Relaxed structures from a DFT study of atomic Cl adsorbed on Ir(111) precovered with 5.8 O per nm²

They can include metastable forms and reference structures, such as a clean host or a free molecule. Learned potentials proposed many of the starting structures, and made any amorphous part.

A slab (ClIr96O6), relaxed in rev-vdW-DF2 with the first 64 atoms held:
103
Lattice="10.9144 0 0 -5.4572 9.4522 0 0 0 27.5" pbc="T T F"
Ir 1.364 0.788 6
Ir 4.093 0.788 6
Ir 6.822 0.788 6
Ir 9.55 0.788 6
Ir 0 3.151 6
Ir 2.729 3.151 6
Ir 5.457 3.151 6
Ir 8.186 3.151 6
Ir -1.364 5.514 6
Ir 1.364 5.514 6
Ir 4.093 5.514 6
Ir 6.822 5.514 6
Ir -2.729 7.877 6
Ir 0 7.877 6
Ir 2.729 7.877 6
Ir 5.457 7.877 6
Ir 0 0 8.228
Ir 2.729 0 8.228
Ir 5.457 0 8.228
Ir 8.186 0 8.228
Ir -1.364 2.363 8.228
Ir 1.364 2.363 8.228
Ir 4.093 2.363 8.228
Ir 6.822 2.363 8.228
Ir -2.729 4.726 8.228
Ir 0 4.726 8.228
Ir 2.729 4.726 8.228
Ir 5.457 4.726 8.228
Ir -4.093 7.089 8.228
Ir -1.364 7.089 8.228
Ir 1.364 7.089 8.228
Ir 4.093 7.089 8.228
Ir 0 1.575 10.456
Ir 2.729 1.575 10.456
Ir 5.457 1.575 10.456
Ir 8.186 1.575 10.456
Ir -1.364 3.938 10.456
Ir 1.364 3.938 10.456
Ir 4.093 3.938 10.456
Ir 6.822 3.938 10.456
Ir -2.729 6.301 10.456
Ir 0 6.301 10.456
Ir 2.729 6.301 10.456
Ir 5.457 6.301 10.456
Ir -4.093 8.665 10.456
Ir -1.364 8.665 10.456
Ir 1.364 8.665 10.456
Ir 4.093 8.665 10.456
Ir 1.364 0.788 12.684
Ir 4.093 0.788 12.684
Ir 6.822 0.788 12.684
Ir 9.55 0.788 12.684
Ir 0 3.151 12.684
Ir 2.729 3.151 12.684
Ir 5.457 3.151 12.684
Ir 8.186 3.151 12.684
Ir -1.364 5.514 12.684
Ir 1.364 5.514 12.684
Ir 4.093 5.514 12.684
Ir 6.822 5.514 12.684
Ir -2.729 7.877 12.684
Ir 0 7.877 12.684
Ir 2.729 7.877 12.684
Ir 5.457 7.877 12.684
Ir 2.732 0.013 14.903
Ir 8.188 -0.001 14.87
Ir 4.097 2.344 14.929
Ir 1.373 2.357 14.9
Ir 6.824 2.361 14.87
Ir 9.542 2.367 14.935
Ir -2.723 4.724 14.932
Ir 0.006 4.723 14.871
Ir 2.73 4.716 14.907
Ir 5.456 4.724 14.875
Ir -4.078 7.08 14.901
Ir -1.358 7.092 14.868
Ir 1.354 7.095 14.931
Ir 4.092 7.088 14.873
Ir -5.452 9.447 14.908
Ir 0.003 9.449 14.933
Ir -0.021 1.483 17.12
Ir 8.193 1.562 17.131
Ir 1.424 3.953 17.135
Ir 4.055 3.982 17.127
Ir 6.803 3.955 17.131
Ir 2.728 6.226 17.117
Ir 0.006 6.292 17.131
Ir 5.455 6.29 17.067
Ir 4.155 8.65 17.138
Ir -4.148 8.67 17.125
Ir -1.376 8.664 17.125
Ir 5.425 1.531 17.191
Ir 2.725 1.566 17.151
Ir -1.44 3.894 17.199
Ir -2.788 6.257 17.205
Ir 1.301 8.614 17.205
O 0.063 3.098 18.366
O 5.421 3.206 18.412
O -1.315 5.528 18.448
O 2.797 7.819 18.392
O -2.765 7.926 18.415
O 6.873 0.796 18.452
Cl 2.722 1.572 19.456

A slab (ClIr96O6), relaxed in rev-vdW-DF2 with the first 64 atoms held:
103
Lattice="10.9144 0 0 -5.4572 9.4522 0 0 0 27.5" pbc="T T F"
Ir 1.364 0.788 6
Ir 4.093 0.788 6
Ir 6.822 0.788 6
Ir 9.55 0.788 6
Ir 0 3.151 6
Ir 2.729 3.151 6
Ir 5.457 3.151 6
Ir 8.186 3.151 6
Ir -1.364 5.514 6
Ir 1.364 5.514 6
Ir 4.093 5.514 6
Ir 6.822 5.514 6
Ir -2.729 7.877 6
Ir 0 7.877 6
Ir 2.729 7.877 6
Ir 5.457 7.877 6
Ir 0 0 8.228
Ir 2.729 0 8.228
Ir 5.457 0 8.228
Ir 8.186 0 8.228
Ir -1.364 2.363 8.228
Ir 1.364 2.363 8.228
Ir 4.093 2.363 8.228
Ir 6.822 2.363 8.228
Ir -2.729 4.726 8.228
Ir 0 4.726 8.228
Ir 2.729 4.726 8.228
Ir 5.457 4.726 8.228
Ir -4.093 7.089 8.228
Ir -1.364 7.089 8.228
Ir 1.364 7.089 8.228
Ir 4.093 7.089 8.228
Ir 0 1.575 10.456
Ir 2.729 1.575 10.456
Ir 5.457 1.575 10.456
Ir 8.186 1.575 10.456
Ir -1.364 3.938 10.456
Ir 1.364 3.938 10.456
Ir 4.093 3.938 10.456
Ir 6.822 3.938 10.456
Ir -2.729 6.301 10.456
Ir 0 6.301 10.456
Ir 2.729 6.301 10.456
Ir 5.457 6.301 10.456
Ir -4.093 8.665 10.456
Ir -1.364 8.665 10.456
Ir 1.364 8.665 10.456
Ir 4.093 8.665 10.456
Ir 1.364 0.788 12.684
Ir 4.093 0.788 12.684
Ir 6.822 0.788 12.684
Ir 9.55 0.788 12.684
Ir 0 3.151 12.684
Ir 2.729 3.151 12.684
Ir 5.457 3.151 12.684
Ir 8.186 3.151 12.684
Ir -1.364 5.514 12.684
Ir 1.364 5.514 12.684
Ir 4.093 5.514 12.684
Ir 6.822 5.514 12.684
Ir -2.729 7.877 12.684
Ir 0 7.877 12.684
Ir 2.729 7.877 12.684
Ir 5.457 7.877 12.684
Ir 5.476 0.004 14.932
Ir 10.902 0.004 14.917
Ir 1.388 2.353 14.906
Ir 4.107 2.351 14.906
Ir 6.825 2.365 14.866
Ir 9.543 2.371 14.923
Ir 0.009 4.727 14.87
Ir 2.732 4.722 14.918
Ir 5.456 4.748 14.904
Ir 8.189 4.705 14.913
Ir -4.076 7.073 14.888
Ir -1.356 7.106 14.901
Ir 1.352 7.092 14.93
Ir 4.089 7.083 14.869
Ir -2.742 9.444 14.909
Ir 2.746 9.442 14.902
Ir 2.722 1.531 17.107
Ir 0 1.575 17.099
Ir 5.479 1.588 17.139
Ir 8.214 1.584 17.139
Ir 1.432 3.93 17.149
Ir 4.062 3.985 17.129
Ir 6.81 3.974 17.128
Ir 2.7 6.211 17.134
Ir -2.715 6.279 17.097
Ir -0.014 6.309 17.125
Ir 5.482 6.303 17.113
Ir -4.099 8.637 17.069
Ir -1.408 8.669 17.111
Ir -1.423 3.904 17.221
Ir 1.319 8.622 17.191
Ir 4.129 8.688 17.198
O 6.873 0.809 18.438
O 0.079 3.131 18.43
O 5.426 3.222 18.427
O 2.725 7.772 18.416
O -1.369 5.571 18.461
O 5.54 7.835 18.464
Cl 3.402 0.39 19.183

A slab (ClIr96O6), relaxed in rev-vdW-DF2 with the first 64 atoms held:
103
Lattice="10.9144 0 0 -5.4572 9.4522 0 0 0 27.5" pbc="T T F"
Ir 1.364 0.788 6
Ir 4.093 0.788 6
Ir 6.822 0.788 6
Ir 9.55 0.788 6
Ir 0 3.151 6
Ir 2.729 3.151 6
Ir 5.457 3.151 6
Ir 8.186 3.151 6
Ir -1.364 5.514 6
Ir 1.364 5.514 6
Ir 4.093 5.514 6
Ir 6.822 5.514 6
Ir -2.729 7.877 6
Ir 0 7.877 6
Ir 2.729 7.877 6
Ir 5.457 7.877 6
Ir 0 0 8.228
Ir 2.729 0 8.228
Ir 5.457 0 8.228
Ir 8.186 0 8.228
Ir -1.364 2.363 8.228
Ir 1.364 2.363 8.228
Ir 4.093 2.363 8.228
Ir 6.822 2.363 8.228
Ir -2.729 4.726 8.228
Ir 0 4.726 8.228
Ir 2.729 4.726 8.228
Ir 5.457 4.726 8.228
Ir -4.093 7.089 8.228
Ir -1.364 7.089 8.228
Ir 1.364 7.089 8.228
Ir 4.093 7.089 8.228
Ir 0 1.575 10.456
Ir 2.729 1.575 10.456
Ir 5.457 1.575 10.456
Ir 8.186 1.575 10.456
Ir -1.364 3.938 10.456
Ir 1.364 3.938 10.456
Ir 4.093 3.938 10.456
Ir 6.822 3.938 10.456
Ir -2.729 6.301 10.456
Ir 0 6.301 10.456
Ir 2.729 6.301 10.456
Ir 5.457 6.301 10.456
Ir -4.093 8.665 10.456
Ir -1.364 8.665 10.456
Ir 1.364 8.665 10.456
Ir 4.093 8.665 10.456
Ir 1.364 0.788 12.684
Ir 4.093 0.788 12.684
Ir 6.822 0.788 12.684
Ir 9.55 0.788 12.684
Ir 0 3.151 12.684
Ir 2.729 3.151 12.684
Ir 5.457 3.151 12.684
Ir 8.186 3.151 12.684
Ir -1.364 5.514 12.684
Ir 1.364 5.514 12.684
Ir 4.093 5.514 12.684
Ir 6.822 5.514 12.684
Ir -2.729 7.877 12.684
Ir 0 7.877 12.684
Ir 2.729 7.877 12.684
Ir 5.457 7.877 12.684
Ir -1.352 2.367 14.926
Ir 1.369 2.358 14.864
Ir 4.081 2.36 14.92
Ir 6.82 2.362 14.87
Ir -2.725 4.723 14.946
Ir 0.001 4.729 14.869
Ir 2.728 4.708 14.917
Ir 5.46 4.725 14.87
Ir -4.089 7.083 14.941
Ir -1.362 7.088 14.873
Ir 1.363 7.076 14.926
Ir 4.095 7.09 14.88
Ir -2.723 9.446 14.869
Ir 0.005 9.438 14.945
Ir 2.729 9.449 14.874
Ir 5.46 9.443 14.958
Ir 8.172 1.562 17.048
Ir 5.442 1.523 17.117
Ir 2.737 1.562 17.132
Ir 1.37 3.926 17.136
Ir 6.822 3.9 17.125
Ir 2.686 6.248 17.082
Ir 0.04 6.299 17.137
Ir 5.437 6.299 17.13
Ir -1.319 8.678 17.148
Ir 1.35 8.652 17.103
Ir 4.059 8.672 17.099
Ir -0.044 1.546 17.19
Ir -1.417 3.896 17.2
Ir 4.027 3.876 17.218
Ir -2.798 6.252 17.2
Ir -4.143 8.608 17.202
O 1.395 0.787 18.433
O 5.503 3.086 18.44
O 0.031 3.165 18.445
O -1.317 5.543 18.424
O 4.078 5.563 18.434
O -2.668 7.892 18.429
Cl 2.71 8.733 19.159

A slab (ClIr96O6), relaxed in rev-vdW-DF2 with the first 64 atoms held:
103
Lattice="10.9144 0 0 -5.4572 9.4522 0 0 0 27.5" pbc="T T F"
Ir 1.364 0.788 6
Ir 4.093 0.788 6
Ir 6.822 0.788 6
Ir 9.55 0.788 6
Ir 0 3.151 6
Ir 2.729 3.151 6
Ir 5.457 3.151 6
Ir 8.186 3.151 6
Ir -1.364 5.514 6
Ir 1.364 5.514 6
Ir 4.093 5.514 6
Ir 6.822 5.514 6
Ir -2.729 7.877 6
Ir 0 7.877 6
Ir 2.729 7.877 6
Ir 5.457 7.877 6
Ir 0 0 8.228
Ir 2.729 0 8.228
Ir 5.457 0 8.228
Ir 8.186 0 8.228
Ir -1.364 2.363 8.228
Ir 1.364 2.363 8.228
Ir 4.093 2.363 8.228
Ir 6.822 2.363 8.228
Ir -2.729 4.726 8.228
Ir 0 4.726 8.228
Ir 2.729 4.726 8.228
Ir 5.457 4.726 8.228
Ir -4.093 7.089 8.228
Ir -1.364 7.089 8.228
Ir 1.364 7.089 8.228
Ir 4.093 7.089 8.228
Ir 0 1.575 10.456
Ir 2.729 1.575 10.456
Ir 5.457 1.575 10.456
Ir 8.186 1.575 10.456
Ir -1.364 3.938 10.456
Ir 1.364 3.938 10.456
Ir 4.093 3.938 10.456
Ir 6.822 3.938 10.456
Ir -2.729 6.301 10.456
Ir 0 6.301 10.456
Ir 2.729 6.301 10.456
Ir 5.457 6.301 10.456
Ir -4.093 8.665 10.456
Ir -1.364 8.665 10.456
Ir 1.364 8.665 10.456
Ir 4.093 8.665 10.456
Ir 1.364 0.788 12.684
Ir 4.093 0.788 12.684
Ir 6.822 0.788 12.684
Ir 9.55 0.788 12.684
Ir 0 3.151 12.684
Ir 2.729 3.151 12.684
Ir 5.457 3.151 12.684
Ir 8.186 3.151 12.684
Ir -1.364 5.514 12.684
Ir 1.364 5.514 12.684
Ir 4.093 5.514 12.684
Ir 6.822 5.514 12.684
Ir -2.729 7.877 12.684
Ir 0 7.877 12.684
Ir 2.729 7.877 12.684
Ir 5.457 7.877 12.684
Ir 5.456 0.004 14.947
Ir 8.195 0.012 14.922
Ir 4.08 2.35 14.903
Ir -1.349 2.351 14.892
Ir 1.371 2.385 14.891
Ir 6.819 2.36 14.871
Ir -0.016 4.718 14.892
Ir 2.753 4.734 14.918
Ir 5.473 4.737 14.92
Ir 8.169 4.734 14.94
Ir -4.087 7.096 14.914
Ir -1.344 7.078 14.904
Ir 1.364 7.092 14.867
Ir 4.075 7.077 14.905
Ir -2.728 9.44 14.909
Ir 5.447 9.439 14.895
Ir 5.443 1.534 17.141
Ir 0.031 1.606 17.115
Ir 2.725 1.595 17.099
Ir 8.224 1.582 17.125
Ir -1.347 3.91 17.106
Ir 1.368 3.943 17.093
Ir 4.11 3.921 17.105
Ir -2.669 6.31 17.113
Ir 0.02 6.266 17.085
Ir 5.48 6.277 17.131
Ir -1.299 8.638 17.111
Ir -4.08 8.684 17.126
Ir 1.35 8.736 17.138
Ir 6.835 3.994 17.222
Ir 2.76 6.254 17.208
Ir 4.08 8.718 17.193
O 1.4 0.861 18.449
O 5.48 7.813 18.429
O 2.662 7.917 18.436
O 5.414 3.096 18.452
O 8.253 3.129 18.46
O 1.311 5.455 18.461
Cl -2 7.457 19.181

A slab (ClIr96O6), relaxed in rev-vdW-DF2 with the first 64 atoms held:
103
Lattice="10.9144 0 0 -5.4572 9.4522 0 0 0 27.5" pbc="T T F"
Ir 1.364 0.788 6
Ir 4.093 0.788 6
Ir 6.822 0.788 6
Ir 9.55 0.788 6
Ir 0 3.151 6
Ir 2.729 3.151 6
Ir 5.457 3.151 6
Ir 8.186 3.151 6
Ir -1.364 5.514 6
Ir 1.364 5.514 6
Ir 4.093 5.514 6
Ir 6.822 5.514 6
Ir -2.729 7.877 6
Ir 0 7.877 6
Ir 2.729 7.877 6
Ir 5.457 7.877 6
Ir 0 0 8.228
Ir 2.729 0 8.228
Ir 5.457 0 8.228
Ir 8.186 0 8.228
Ir -1.364 2.363 8.228
Ir 1.364 2.363 8.228
Ir 4.093 2.363 8.228
Ir 6.822 2.363 8.228
Ir -2.729 4.726 8.228
Ir 0 4.726 8.228
Ir 2.729 4.726 8.228
Ir 5.457 4.726 8.228
Ir -4.093 7.089 8.228
Ir -1.364 7.089 8.228
Ir 1.364 7.089 8.228
Ir 4.093 7.089 8.228
Ir 0 1.575 10.456
Ir 2.729 1.575 10.456
Ir 5.457 1.575 10.456
Ir 8.186 1.575 10.456
Ir -1.364 3.938 10.456
Ir 1.364 3.938 10.456
Ir 4.093 3.938 10.456
Ir 6.822 3.938 10.456
Ir -2.729 6.301 10.456
Ir 0 6.301 10.456
Ir 2.729 6.301 10.456
Ir 5.457 6.301 10.456
Ir -4.093 8.665 10.456
Ir -1.364 8.665 10.456
Ir 1.364 8.665 10.456
Ir 4.093 8.665 10.456
Ir 1.364 0.788 12.684
Ir 4.093 0.788 12.684
Ir 6.822 0.788 12.684
Ir 9.55 0.788 12.684
Ir 0 3.151 12.684
Ir 2.729 3.151 12.684
Ir 5.457 3.151 12.684
Ir 8.186 3.151 12.684
Ir -1.364 5.514 12.684
Ir 1.364 5.514 12.684
Ir 4.093 5.514 12.684
Ir 6.822 5.514 12.684
Ir -2.729 7.877 12.684
Ir 0 7.877 12.684
Ir 2.729 7.877 12.684
Ir 5.457 7.877 12.684
Ir 5.461 0 14.874
Ir 1.379 2.365 14.928
Ir 4.096 2.361 14.866
Ir 6.817 2.356 14.928
Ir 9.551 2.359 14.873
Ir -2.723 4.722 14.881
Ir 2.728 4.731 14.864
Ir 5.449 4.726 14.92
Ir -4.092 7.09 14.87
Ir -1.363 7.087 14.943
Ir 1.362 7.095 14.87
Ir 4.088 7.07 14.921
Ir -2.723 9.447 14.942
Ir 2.726 9.449 14.942
Ir 5.458 9.447 14.871
Ir -0.002 4.725 14.958
Ir -0.007 1.552 17.047
Ir 8.184 1.544 17.101
Ir 5.487 1.596 17.14
Ir -1.365 3.885 17.098
Ir 4.092 3.935 17.129
Ir 6.766 3.906 17.081
Ir -2.728 6.265 17.132
Ir 2.728 6.299 17.134
Ir -4.114 8.662 17.125
Ir 4.052 8.654 17.122
Ir 2.681 1.525 17.197
Ir 1.33 3.894 17.192
Ir -0.061 6.259 17.204
Ir 5.383 6.254 17.216
Ir -1.429 8.607 17.199
Ir 1.41 8.682 17.15
O 4.15 0.799 18.423
O 2.766 3.153 18.441
O 1.387 5.524 18.439
O 6.866 5.455 18.435
O 0.053 7.905 18.426
O 5.437 7.931 18.441
Cl 8.956 2.668 19.158
